Relaxed surfaces of Ba4Nb14O23 (Cmmm)

Miller indices refer to the conventional cell with roughly a = 12.5 Å, b = 20.8 Å, c = 4.1 Å. A slab's termination, or an adsorbate's site, needn't be the most stable one. Unless it was free, the lattice is the bulk crystal's, which may come from another functional.

A (010) slab (4 Ba, 14 Nb and 23 O atoms), relaxed in RPBE with the first 7 atoms held:
41
Lattice="4.1994 0 0 0 12.6455 0 0 0 24.3593" pbc="T T F"
Ba 0 2.138 12.164
O 2.1 4.188 12.212
O 0 6.323 12.204
Nb 2.1 6.323 12.222
O 2.1 8.457 12.212
Ba 0 10.507 12.164
O 2.1 0 12.298
O 0 1.972 7.491
O 0 10.674 7.491
Nb 2.1 2 7.982
O 2.1 4.209 8.015
O 0 6.323 7.955
Nb 2.1 6.323 8.045
O 2.1 8.436 8.015
Nb 2.1 10.645 7.982
Nb 0 0 8.065
Nb 2.1 0 9.928
O 2.1 2.133 9.972
Nb 2.1 4.351 10.047
Nb 0 6.323 10.017
Nb 2.1 8.295 10.047
O 2.1 10.512 9.972
O 0 0 10.116
O 0 4.228 10.191
O 0 8.418 10.191
O 0 0 14.333
Nb 2.1 0 14.35
O 0 4.174 14.293
O 0 8.471 14.293
O 2.1 2.047 14.353
Nb 2.1 4.305 14.352
Nb 0 6.323 14.369
Nb 2.1 8.34 14.352
O 2.1 10.598 14.353
Ba 0 2.246 16.25
Ba 0 10.399 16.25
O 2.1 0 16.3
Nb 2.1 6.323 16.332
O 2.1 4.176 16.389
O 2.1 8.47 16.389
O 0 6.323 16.464

A (010) slab with N added as an adsorbate (8 Ba, 1 N, 28 Nb and 46 O atoms), relaxed in RPBE with the first 46 atoms held:
83
Lattice="8.3987 0 0 0 12.6455 0 0 0 24.3593" pbc="T T F"
O 0 6.323 6.645
O 4.199 6.323 6.645
O 2.1 4.176 6.72
O 6.299 4.176 6.72
O 2.1 8.47 6.72
O 6.299 8.47 6.72
O 2.1 0 6.81
O 6.299 0 6.81
Nb 2.1 6.323 6.778
Nb 6.299 6.323 6.778
Ba 0 2.246 6.86
Ba 4.199 2.246 6.86
Ba 0 10.399 6.86
Ba 4.199 10.399 6.86
Nb 0 6.323 8.741
Nb 4.199 6.323 8.741
O 0 0 8.776
Nb 2.1 0 8.76
O 4.199 0 8.776
Nb 6.299 0 8.76
O 2.1 2.047 8.756
O 6.299 2.047 8.756
O 0 4.174 8.816
O 4.199 4.174 8.816
Nb 2.1 4.305 8.757
Nb 6.299 4.305 8.757
Nb 2.1 8.34 8.757
Nb 6.299 8.34 8.757
O 0 8.471 8.816
O 4.199 8.471 8.816
O 2.1 10.598 8.756
O 6.299 10.598 8.756
O 2.1 0 10.811
O 6.299 0 10.811
Ba 0 2.138 10.946
Ba 4.199 2.138 10.946
O 2.1 4.188 10.897
O 6.299 4.188 10.897
O 0 6.323 10.905
Nb 2.1 6.323 10.887
O 4.199 6.323 10.905
Nb 6.299 6.323 10.887
O 2.1 8.457 10.897
O 6.299 8.457 10.897
Ba 0 10.507 10.946
Ba 4.199 10.507 10.946
O 0.005 0.001 12.936
O 4.193 0 12.937
O 0.005 4.225 12.919
O 4.193 4.226 12.919
O 0.005 8.419 12.918
O 4.193 8.419 12.919
Nb 2.099 4.359 13.046
Nb 2.099 8.287 13.046
Nb 6.298 0 13.136
O 2.098 2.136 13.124
O 6.299 2.129 13.115
Nb 6.299 4.348 13.066
Nb 4.207 6.323 13.091
Nb 8.391 6.323 13.091
Nb 6.299 8.297 13.067
O 2.098 10.51 13.125
O 6.299 10.517 13.116
Nb 2.099 -0.001 13.197
Nb 4.214 0 15.004
Nb 8.381 0.001 15.003
Nb 2.099 2.05 15.096
Nb 6.298 1.953 15.111
O 2.099 4.191 15.112
O 6.3 4.195 15.08
Nb 2.099 6.323 15.065
Nb 6.299 6.322 15.058
O 2.099 8.455 15.111
O 6.3 8.451 15.079
Nb 2.099 10.598 15.097
Nb 6.298 10.694 15.112
O 0.005 6.323 15.161
O 4.194 6.323 15.161
N 2.099 0.001 15.573
O 0.008 1.953 15.609
O 4.189 1.956 15.603
O 0.008 10.695 15.61
O 4.189 10.692 15.605

A (110) slab (4 Ba, 14 Nb and 23 O atoms), relaxed in RPBE with the first 25 atoms held:
41
Lattice="4.1994 0 0 0 12.2999 0 0 0 28.0285" pbc="T T F"
O 0 9.827 11.143
Nb 2.1 9.703 11.158
O 2.1 2.205 11.389
O 0 6.82 11.784
Nb 2.1 6.93 11.849
O 2.1 11.597 12.158
Ba 0 3.994 12.582
Nb 0 8.627 12.867
O 0 1.101 13.23
Nb 2.1 1.057 13.304
O 2.1 5.78 13.608
O 0 10.492 13.984
Nb 2.1 10.508 13.994
O 2.1 2.898 14.316
Nb 2.1 7.627 14.621
O 0 7.673 14.737
Nb 0 0 15.068
O 0 4.627 15.398
Nb 2.1 4.673 15.515
O 2.1 9.402 15.82
Nb 2.1 1.792 16.142
O 0 1.808 16.151
O 2.1 6.519 16.528
Nb 2.1 11.243 16.831
O 0 11.199 16.906
O 2.1 4.654 8.166
O 2.1 1.659 8.758
Ba 0 6.089 9.002
Nb 2.1 3.354 9.508
O 0 3.425 9.759
O 2.1 8.03 10.064
Ba 0 0.703 10.234
O 2.1 5.101 10.863
Nb 0 3.626 17.273
Ba 0 8.099 17.322
O 2.1 0.663 17.906
O 0 5.464 18.337
Nb 2.1 5.203 18.439
O 0 2.452 19.002
Nb 2.1 2.569 18.982
O 2.1 4.201 20.091

A (110) slab (4 Ba, 14 Nb and 23 O atoms), relaxed in RPBE with the first 31 atoms held:
41
Lattice="4.1994 0 0 0 12.2999 0 0 0 28.0285" pbc="T T F"
O 2.1 4.654 6.916
O 2.1 1.659 7.508
Ba 0 6.089 7.752
Nb 2.1 3.354 8.258
O 0 3.425 8.509
O 2.1 8.03 8.814
Ba 0 0.703 8.984
O 2.1 5.101 9.613
Nb 2.1 9.703 9.908
O 0 9.827 9.893
O 2.1 2.205 10.139
O 0 6.82 10.534
Nb 2.1 6.93 10.599
O 2.1 11.597 10.908
Ba 0 3.994 11.332
Nb 0 8.627 11.617
O 0 1.101 11.98
Nb 2.1 1.057 12.054
O 2.1 5.78 12.358
O 0 10.492 12.734
Nb 2.1 10.508 12.744
O 2.1 2.898 13.066
Nb 2.1 7.627 13.371
O 0 7.673 13.487
Nb 0 0 13.818
O 0 4.627 14.148
Nb 2.1 4.673 14.265
O 2.1 9.402 14.57
O 0 1.808 14.901
Nb 2.1 1.792 14.892
O 2.1 6.519 15.278
O 0 11.151 15.628
Nb 2.1 11.347 15.606
Nb 0 3.647 16.025
Ba 0 8.179 16.043
O 2.1 0.693 16.694
O 0 5.494 17.07
Nb 2.1 5.249 17.156
O 0 2.487 17.764
Nb 2.1 2.632 17.755
O 2.1 4.257 18.836

A (110) slab with N added as an adsorbate (8 Ba, 1 N, 28 Nb and 46 O atoms), relaxed in RPBE with the first 62 atoms held:
83
Lattice="8.3987 0 0 0 12.2999 0 0 0 28.0285" pbc="T T F"
O 2.1 4.654 6.916
O 6.299 4.654 6.916
O 2.1 1.659 7.508
O 6.299 1.659 7.508
Ba 0 6.089 7.752
Ba 4.199 6.089 7.752
Nb 2.1 3.354 8.258
Nb 6.299 3.354 8.258
O 0 3.425 8.509
O 4.199 3.425 8.509
O 2.1 8.03 8.814
O 6.299 8.03 8.814
Ba 0 0.703 8.984
Ba 4.199 0.703 8.984
O 2.1 5.101 9.613
O 6.299 5.101 9.613
Nb 2.1 9.703 9.908
Nb 6.299 9.703 9.908
O 0 9.827 9.893
O 4.199 9.827 9.893
O 2.1 2.205 10.139
O 6.299 2.205 10.139
O 0 6.82 10.534
O 4.199 6.82 10.534
Nb 2.1 6.93 10.599
Nb 6.299 6.93 10.599
O 2.1 11.597 10.908
O 6.299 11.597 10.908
Ba 0 3.994 11.332
Ba 4.199 3.994 11.332
Nb 0 8.627 11.617
Nb 4.199 8.627 11.617
O 0 1.101 11.98
O 4.199 1.101 11.98
Nb 2.1 1.057 12.054
Nb 6.299 1.057 12.054
O 2.1 5.78 12.358
O 6.299 5.78 12.358
O 0 10.492 12.734
Nb 2.1 10.508 12.744
O 4.199 10.492 12.734
Nb 6.299 10.508 12.744
O 2.1 2.898 13.066
O 6.299 2.898 13.066
Nb 2.1 7.627 13.371
Nb 6.299 7.627 13.371
O 0 7.673 13.487
O 4.199 7.673 13.487
Nb 0 0 13.818
Nb 4.199 0 13.818
O 0 4.627 14.148
O 4.199 4.627 14.148
Nb 2.1 4.673 14.265
Nb 6.299 4.673 14.265
O 2.1 9.402 14.57
O 6.299 9.402 14.57
O 0 1.808 14.901
Nb 2.1 1.792 14.892
O 4.199 1.808 14.901
Nb 6.299 1.792 14.892
O 2.1 6.519 15.278
O 6.299 6.519 15.278
O 4.203 11.152 15.604
O 8.395 11.152 15.604
Nb 6.299 11.346 15.585
Nb 0.016 3.632 16.027
Nb 4.183 3.632 16.027
Nb 2.1 11.068 16.05
Ba 0.07 8.232 16.154
Ba 4.129 8.232 16.154
O 2.1 0.682 16.695
O 6.299 0.683 16.686
Nb 6.299 5.246 17.137
O 0.004 5.471 17.073
O 4.196 5.471 17.073
Nb 2.1 5.218 17.157
N 2.1 9.808 17.31
O 4.205 2.476 17.766
O 8.393 2.476 17.766
Nb 2.1 2.59 17.756
Nb 6.299 2.63 17.757
O 2.1 4.227 18.831
O 6.299 4.265 18.82

A (110) slab with N added as an adsorbate (8 Ba, 1 N, 28 Nb and 46 O atoms), relaxed in RPBE with the first 62 atoms held:
83
Lattice="8.3987 0 0 0 12.2999 0 0 0 28.0285" pbc="T T F"
O 2.1 4.201 6.688
O 6.299 4.201 6.688
O 0 2.452 7.776
O 4.199 2.452 7.776
Nb 2.1 2.569 7.796
Nb 6.299 2.569 7.796
Nb 2.1 5.203 8.34
Nb 6.299 5.203 8.34
O 0 5.464 8.441
O 4.199 5.464 8.441
O 2.1 0.663 8.872
O 6.299 0.663 8.872
Nb 0 3.626 9.506
Nb 4.199 3.626 9.506
Ba 0 8.099 9.456
Ba 4.199 8.099 9.456
O 0 11.199 9.873
Nb 2.1 11.243 9.947
O 4.199 11.199 9.873
Nb 6.299 11.243 9.947
O 2.1 6.519 10.251
O 6.299 6.519 10.251
O 0 1.808 10.628
Nb 2.1 1.792 10.637
O 4.199 1.808 10.628
Nb 6.299 1.792 10.637
O 2.1 9.402 10.959
O 6.299 9.402 10.959
Nb 2.1 4.673 11.264
Nb 6.299 4.673 11.264
O 0 4.627 11.381
O 4.199 4.627 11.381
Nb 0 0 11.711
Nb 4.199 0 11.711
O 0 7.673 12.041
O 4.199 7.673 12.041
Nb 2.1 7.627 12.158
Nb 6.299 7.627 12.158
O 2.1 2.898 12.463
O 6.299 2.898 12.463
O 0 10.492 12.794
Nb 2.1 10.508 12.785
O 4.199 10.492 12.794
Nb 6.299 10.508 12.785
O 2.1 5.78 13.171
O 6.299 5.78 13.171
O 0 1.101 13.549
Nb 2.1 1.057 13.474
O 4.199 1.101 13.549
Nb 6.299 1.057 13.474
Nb 0 8.627 13.912
Nb 4.199 8.627 13.912
Ba 0 3.994 14.196
Ba 4.199 3.994 14.196
O 2.1 11.597 14.621
O 6.299 11.597 14.621
Nb 2.1 6.93 14.929
Nb 6.299 6.93 14.929
O 0 6.82 14.995
O 4.199 6.82 14.995
O 2.1 2.205 15.39
O 6.299 2.205 15.39
Nb 6.292 9.656 15.63
O 4.2 9.808 15.66
O 8.389 9.808 15.659
O 2.12 5.119 15.8
O 6.315 5.118 15.893
Nb 2.088 9.978 16.053
O 2.1 7.988 16.602
O 6.297 8.008 16.727
Ba 0.053 0.642 16.792
Ba 4.052 0.64 16.801
O 0.025 3.477 16.999
O 4.217 3.471 17.002
Nb 6.197 3.34 17.232
Nb 2 3.433 17.236
N 2.081 10.993 17.484
Ba 4.206 6.117 17.815
Ba 8.304 6.117 17.824
O 6.287 1.684 18.054
O 2.095 1.846 18.134
O 2.08 4.809 18.519
O 6.283 4.666 18.574

A (110) slab (8 Ba, 28 Nb and 46 O atoms), relaxed in RPBE with the first 62 atoms held:
82
Lattice="8.3987 0 0 0 12.2999 0 0 0 28.0285" pbc="T T F"
O 2.1 4.654 6.916
O 6.299 4.654 6.916
O 2.1 1.659 7.508
O 6.299 1.659 7.508
Ba 0 6.089 7.752
Ba 4.199 6.089 7.752
Nb 2.1 3.354 8.258
Nb 6.299 3.354 8.258
O 0 3.425 8.509
O 4.199 3.425 8.509
O 2.1 8.03 8.814
O 6.299 8.03 8.814
Ba 0 0.703 8.984
Ba 4.199 0.703 8.984
O 2.1 5.101 9.613
O 6.299 5.101 9.613
Nb 2.1 9.703 9.908
Nb 6.299 9.703 9.908
O 0 9.827 9.893
O 4.199 9.827 9.893
O 2.1 2.205 10.139
O 6.299 2.205 10.139
O 0 6.82 10.534
O 4.199 6.82 10.534
Nb 2.1 6.93 10.599
Nb 6.299 6.93 10.599
O 2.1 11.597 10.908
O 6.299 11.597 10.908
Ba 0 3.994 11.332
Ba 4.199 3.994 11.332
Nb 0 8.627 11.617
Nb 4.199 8.627 11.617
O 0 1.101 11.98
O 4.199 1.101 11.98
Nb 2.1 1.057 12.054
Nb 6.299 1.057 12.054
O 2.1 5.78 12.358
O 6.299 5.78 12.358
O 0 10.492 12.734
Nb 2.1 10.508 12.744
O 4.199 10.492 12.734
Nb 6.299 10.508 12.744
O 2.1 2.898 13.066
O 6.299 2.898 13.066
Nb 2.1 7.627 13.371
Nb 6.299 7.627 13.371
O 0 7.673 13.487
O 4.199 7.673 13.487
Nb 0 0 13.818
Nb 4.199 0 13.818
O 0 4.627 14.148
O 4.199 4.627 14.148
Nb 2.1 4.673 14.265
Nb 6.299 4.673 14.265
O 2.1 9.402 14.57
O 6.299 9.402 14.57
O 0 1.808 14.901
Nb 2.1 1.792 14.892
O 4.199 1.808 14.901
Nb 6.299 1.792 14.892
O 2.1 6.519 15.278
O 6.299 6.519 15.278
O 0 11.153 15.626
O 4.2 11.153 15.626
Nb 2.1 11.348 15.605
Nb 6.299 11.348 15.605
Nb 0 3.648 16.028
Nb 4.2 3.648 16.028
Ba -0.001 8.177 16.043
Ba 4.2 8.177 16.043
O 2.1 0.694 16.695
O 6.299 0.693 16.695
O 0 5.495 17.07
O 4.199 5.495 17.07
Nb 2.1 5.251 17.155
Nb 6.299 5.25 17.156
O 0 2.488 17.764
O 4.2 2.488 17.764
Nb 2.1 2.63 17.755
Nb 6.299 2.629 17.754
O 2.1 4.257 18.834
O 6.299 4.258 18.833

A (010) slab with H added as an adsorbate (8 Ba, 1 H, 28 Nb and 46 O atoms), relaxed in RPBE with the first 46 atoms held:
83
Lattice="8.3987 0 0 0 12.6455 0 0 0 24.3593" pbc="T T F"
O 0 6.323 6.645
O 4.199 6.323 6.645
O 2.1 4.176 6.72
O 6.299 4.176 6.72
O 2.1 8.47 6.72
O 6.299 8.47 6.72
O 2.1 0 6.81
O 6.299 0 6.81
Nb 2.1 6.323 6.778
Nb 6.299 6.323 6.778
Ba 0 2.246 6.86
Ba 4.199 2.246 6.86
Ba 0 10.399 6.86
Ba 4.199 10.399 6.86
Nb 0 6.323 8.741
Nb 4.199 6.323 8.741
O 0 0 8.776
Nb 2.1 0 8.76
O 4.199 0 8.776
Nb 6.299 0 8.76
O 2.1 2.047 8.756
O 6.299 2.047 8.756
O 0 4.174 8.816
O 4.199 4.174 8.816
Nb 2.1 4.305 8.757
Nb 6.299 4.305 8.757
Nb 2.1 8.34 8.757
Nb 6.299 8.34 8.757
O 0 8.471 8.816
O 4.199 8.471 8.816
O 2.1 10.598 8.756
O 6.299 10.598 8.756
O 2.1 0 10.811
O 6.299 0 10.811
Ba 0 2.138 10.946
Ba 4.199 2.138 10.946
O 2.1 4.188 10.897
O 6.299 4.188 10.897
O 0 6.323 10.905
Nb 2.1 6.323 10.887
O 4.199 6.323 10.905
Nb 6.299 6.323 10.887
O 2.1 8.457 10.897
O 6.299 8.457 10.897
Ba 0 10.507 10.946
Ba 4.199 10.507 10.946
O -0.001 4.226 12.917
O 4.2 4.226 12.917
O -0.001 8.419 12.917
O 4.2 8.419 12.917
O 0.003 0 13.013
O 4.196 0 13.013
O 6.299 2.123 13.117
Nb 6.299 4.349 13.059
Nb 2.1 4.352 13.067
Nb 0.001 6.323 13.09
Nb 4.198 6.323 13.09
Nb 2.1 8.294 13.067
Nb 6.299 8.297 13.059
O 6.299 10.522 13.117
Nb 2.1 0 13.171
Nb 6.299 0 13.168
O 2.1 2.121 13.167
O 2.1 10.524 13.167
Nb 4.21 0 15.058
Nb 8.388 0 15.058
Nb 6.299 2.014 15.115
O 2.1 4.181 15.085
O 6.299 4.209 15.094
Nb 2.1 6.323 15.059
Nb 6.299 6.323 15.058
O 6.299 8.437 15.094
O 2.1 8.464 15.085
Nb 6.299 10.632 15.115
Nb 2.1 1.982 15.163
O 0.001 6.323 15.156
O 4.198 6.323 15.156
Nb 2.1 10.664 15.163
O 4.224 1.995 15.585
O 8.374 1.995 15.585
O 4.224 10.651 15.585
O 8.374 10.651 15.585
H 2.1 0 15.83

A (110) slab (4 Ba, 14 Nb and 23 O atoms), relaxed in RPBE with the first 21 atoms held:
41
Lattice="4.1994 0 0 0 12.2999 0 0 0 28.0285" pbc="T T F"
O 2.1 4.506 6.93
O 2.1 1.546 7.674
Ba 0 5.996 7.769
Nb 2.1 3.285 8.331
O 0 3.347 8.579
O 2.1 7.944 8.75
Ba 0 0.589 9.092
O 2.1 5.065 9.603
Nb 2.1 9.579 9.842
O 0 9.789 9.807
O 2.1 2.21 10.318
O 0 6.82 10.534
Nb 2.1 6.93 10.599
O 2.1 11.597 10.908
Ba 0 3.994 11.332
Nb 0 8.627 11.617
O 0 1.101 11.98
Nb 2.1 1.057 12.054
O 2.1 5.78 12.358
O 0 10.492 12.734
Nb 2.1 10.508 12.744
O 2.1 2.884 13.139
Nb 2.1 7.61 13.364
O 0 7.665 13.475
Nb 0 12.284 13.842
O 0 4.634 14.205
Nb 2.1 4.675 14.307
O 2.1 9.386 14.591
O 0 1.796 14.915
Nb 2.1 1.769 14.933
O 2.1 6.517 15.326
O 0 11.127 15.64
Nb 2.1 11.323 15.613
Ba 0 8.149 16.047
Nb 0 3.63 16.062
O 2.1 0.659 16.727
O 0 5.469 17.118
Nb 2.1 5.222 17.204
O 0 2.457 17.794
Nb 2.1 2.595 17.784
O 2.1 4.221 18.871

A (110) slab (4 Ba, 14 Nb and 23 O atoms), relaxed in RPBE with the first 22 atoms held:
41
Lattice="4.1994 0 0 0 12.2999 0 0 0 28.0285" pbc="T T F"
O 2.1 4.251 6.693
O 0 2.484 7.767
Nb 2.1 2.625 7.777
Nb 2.1 5.246 8.367
O 0 5.492 8.455
O 2.1 0.692 8.836
Nb 0 3.648 9.504
Ba 0 8.176 9.482
O 0 11.145 9.9
Nb 2.1 11.344 9.929
O 2.1 6.519 10.251
O 0 1.808 10.628
Nb 2.1 1.792 10.637
O 2.1 9.402 10.959
Nb 2.1 4.673 11.264
O 0 4.627 11.381
Nb 0 0 11.711
O 0 7.673 12.041
Nb 2.1 7.627 12.158
O 2.1 2.898 12.463
O 0 10.492 12.794
Nb 2.1 10.508 12.785
O 2.1 5.814 13.134
O 0 1.09 13.547
Nb 2.1 1.063 13.508
Nb 0 8.656 13.921
Ba 0 3.987 14.232
O 2.1 11.588 14.623
Nb 2.1 6.915 14.938
O 0 6.828 14.967
O 2.1 2.212 15.238
Nb 2.1 9.564 15.697
O 0 9.785 15.741
O 2.1 5.046 15.92
Ba 0 0.566 16.46
O 2.1 7.918 16.787
O 0 3.336 16.969
Nb 2.1 3.271 17.214
Ba 0 5.994 17.768
O 2.1 1.533 17.874
O 2.1 4.508 18.604

A (110) slab with H added as an adsorbate (8 Ba, 1 H, 28 Nb and 46 O atoms), relaxed in RPBE with the first 42 atoms held:
83
Lattice="8.3987 0 0 0 12.2999 0 0 0 28.0285" pbc="T T F"
O 2.1 4.506 6.93
O 6.299 4.506 6.93
O 2.1 1.546 7.674
O 6.299 1.546 7.674
Ba 0 5.996 7.769
Ba 4.199 5.996 7.769
Nb 2.1 3.285 8.331
Nb 6.299 3.285 8.331
O 0 3.347 8.579
O 4.199 3.347 8.579
O 2.1 7.944 8.75
O 6.299 7.944 8.75
Ba 0 0.589 9.092
Ba 4.199 0.589 9.092
O 2.1 5.065 9.603
O 6.299 5.065 9.603
Nb 2.1 9.579 9.842
Nb 6.299 9.579 9.842
O 0 9.789 9.807
O 4.199 9.789 9.807
O 2.1 2.21 10.318
O 6.299 2.21 10.318
O 0 6.82 10.534
O 4.199 6.82 10.534
Nb 2.1 6.93 10.599
Nb 6.299 6.93 10.599
O 2.1 11.597 10.908
O 6.299 11.597 10.908
Ba 0 3.994 11.332
Ba 4.199 3.994 11.332
Nb 0 8.627 11.617
Nb 4.199 8.627 11.617
O 0 1.101 11.98
O 4.199 1.101 11.98
Nb 2.1 1.057 12.054
Nb 6.299 1.057 12.054
O 2.1 5.78 12.358
O 6.299 5.78 12.358
O 0 10.492 12.734
Nb 2.1 10.508 12.744
O 4.199 10.492 12.734
Nb 6.299 10.508 12.744
O 2.1 2.896 13.131
O 6.299 2.887 13.141
Nb 2.1 7.599 13.36
Nb 6.299 7.608 13.384
O 0.001 7.668 13.481
O 4.199 7.668 13.481
Nb 0.001 12.288 13.845
Nb 4.198 12.288 13.845
O 4.201 4.636 14.215
O 8.397 4.636 14.215
Nb 2.1 4.682 14.309
Nb 6.299 4.692 14.307
O 2.1 9.382 14.54
O 6.299 9.385 14.601
O 0.001 1.8 14.914
Nb 2.1 1.802 14.929
O 4.199 1.8 14.914
Nb 6.299 1.778 14.936
O 2.1 6.514 15.33
O 6.299 6.518 15.337
O 4.217 11.122 15.62
O 8.381 11.122 15.62
Nb 2.1 11.264 15.634
Nb 6.299 11.335 15.601
Nb 0.004 3.627 16.073
Nb 4.196 3.627 16.073
Ba 0.054 8.219 16.083
Ba 4.146 8.219 16.083
O 2.1 0.65 16.709
O 6.299 0.662 16.728
O 0.003 5.454 17.136
O 4.197 5.454 17.136
H 2.1 9.926 17.085
Nb 2.1 5.181 17.237
Nb 6.299 5.216 17.205
O 4.203 2.438 17.796
O 8.396 2.438 17.797
Nb 2.1 2.536 17.774
Nb 6.299 2.581 17.792
O 2.1 4.179 18.88
O 6.299 4.211 18.873

A (110) slab with H added as an adsorbate (8 Ba, 1 H, 28 Nb and 46 O atoms), relaxed in RPBE with the first 44 atoms held:
83
Lattice="8.3987 0 0 0 12.2999 0 0 0 28.0285" pbc="T T F"
O 2.1 4.251 6.693
O 6.299 4.251 6.693
O 0 2.484 7.767
O 4.199 2.484 7.767
Nb 2.1 2.625 7.777
Nb 6.299 2.625 7.777
Nb 2.1 5.246 8.367
Nb 6.299 5.246 8.367
O 0 5.492 8.455
O 4.199 5.492 8.455
O 2.1 0.692 8.836
O 6.299 0.692 8.836
Nb 0 3.648 9.504
Nb 4.199 3.648 9.504
Ba 0 8.176 9.482
Ba 4.199 8.176 9.482
O 0 11.145 9.9
O 4.199 11.145 9.9
Nb 2.1 11.344 9.929
Nb 6.299 11.344 9.929
O 2.1 6.519 10.251
O 6.299 6.519 10.251
O 0 1.808 10.628
Nb 2.1 1.792 10.637
O 4.199 1.808 10.628
Nb 6.299 1.792 10.637
O 2.1 9.402 10.959
O 6.299 9.402 10.959
Nb 2.1 4.673 11.264
Nb 6.299 4.673 11.264
O 0 4.627 11.381
O 4.199 4.627 11.381
Nb 0 0 11.711
Nb 4.199 0 11.711
O 0 7.673 12.041
O 4.199 7.673 12.041
Nb 2.1 7.627 12.158
Nb 6.299 7.627 12.158
O 2.1 2.898 12.463
O 6.299 2.898 12.463
O 0 10.492 12.794
Nb 2.1 10.508 12.785
O 4.199 10.492 12.794
Nb 6.299 10.508 12.785
O 2.1 5.797 13.118
O 6.3 5.813 13.125
O 0.005 1.092 13.546
Nb 2.102 1.071 13.536
O 4.199 1.093 13.547
Nb 6.301 1.056 13.559
Nb 0.008 8.651 13.927
Nb 4.191 8.652 13.927
Ba 4.192 3.969 14.249
Ba 8.384 3.97 14.249
O 2.101 11.593 14.615
O 6.302 11.589 14.619
Nb 2.102 6.911 14.929
Nb 6.301 6.905 14.934
O 0 6.823 14.961
O 4.206 6.825 14.959
O 6.317 2.225 15.228
O 2.109 2.177 15.259
Nb 6.298 9.558 15.69
Nb 2.098 9.653 15.694
O 4.224 9.795 15.712
O 8.374 9.794 15.711
O 2.142 5.025 15.908
O 6.324 5.042 15.906
Ba 0.053 0.503 16.631
Ba 4.083 0.495 16.642
O 2.103 7.893 16.731
O 6.3 7.907 16.783
O 0.037 3.368 16.983
O 4.234 3.357 16.985
Nb 1.999 3.344 17.245
Nb 6.196 3.284 17.223
H 2.092 10.774 17.271
Ba 4.153 6.061 17.77
Ba 8.336 6.059 17.78
O 6.305 1.544 17.881
O 2.109 1.625 17.948
O 6.294 4.535 18.598
O 2.086 4.597 18.615

A (110) slab with N added as an adsorbate (8 Ba, 1 N, 28 Nb and 46 O atoms), relaxed in RPBE with the first 42 atoms held:
83
Lattice="8.3987 0 0 0 12.2999 0 0 0 28.0285" pbc="T T F"
O 2.1 4.506 6.93
O 6.299 4.506 6.93
O 2.1 1.546 7.674
O 6.299 1.546 7.674
Ba 0 5.996 7.769
Ba 4.199 5.996 7.769
Nb 2.1 3.285 8.331
Nb 6.299 3.285 8.331
O 0 3.347 8.579
O 4.199 3.347 8.579
O 2.1 7.944 8.75
O 6.299 7.944 8.75
Ba 0 0.589 9.092
Ba 4.199 0.589 9.092
O 2.1 5.065 9.603
O 6.299 5.065 9.603
Nb 2.1 9.579 9.842
Nb 6.299 9.579 9.842
O 0 9.789 9.807
O 4.199 9.789 9.807
O 2.1 2.21 10.318
O 6.299 2.21 10.318
O 0 6.82 10.534
O 4.199 6.82 10.534
Nb 2.1 6.93 10.599
Nb 6.299 6.93 10.599
O 2.1 11.597 10.908
O 6.299 11.597 10.908
Ba 0 3.994 11.332
Ba 4.199 3.994 11.332
Nb 0 8.627 11.617
Nb 4.199 8.627 11.617
O 0 1.101 11.98
O 4.199 1.101 11.98
Nb 2.1 1.057 12.054
Nb 6.299 1.057 12.054
O 2.1 5.78 12.358
O 6.299 5.78 12.358
O 0 10.492 12.734
Nb 2.1 10.508 12.744
O 4.199 10.492 12.734
Nb 6.299 10.508 12.744
O 2.1 2.871 13.122
O 6.299 2.874 13.14
Nb 2.1 7.614 13.357
Nb 6.299 7.588 13.403
O 4.201 7.662 13.48
O 8.397 7.662 13.48
Nb 4.23 12.284 13.82
Nb 8.368 12.284 13.82
O 4.2 4.608 14.215
O 8.398 4.608 14.215
Nb 2.1 4.644 14.317
Nb 6.299 4.685 14.305
O 2.1 9.411 14.513
O 6.299 9.381 14.607
Nb 6.299 1.741 14.927
O 0.009 1.763 14.926
O 4.191 1.763 14.926
Nb 2.1 1.804 14.95
O 2.1 6.49 15.324
O 6.299 6.48 15.347
O 4.202 11.125 15.605
O 8.396 11.125 15.605
Nb 6.299 11.307 15.591
Nb 2.1 11.042 16.041
Nb 0.019 3.591 16.073
Nb 4.18 3.591 16.073
Ba 0.078 8.189 16.164
Ba 4.122 8.189 16.164
O 2.1 0.639 16.726
O 6.299 0.637 16.72
O 0.002 5.422 17.13
O 4.198 5.422 17.13
Nb 2.1 5.172 17.208
Nb 6.299 5.185 17.207
N 2.1 9.757 17.28
O 4.205 2.42 17.805
O 8.393 2.42 17.805
Nb 2.1 2.53 17.796
Nb 6.299 2.559 17.794
O 2.1 4.175 18.87
O 6.299 4.193 18.874
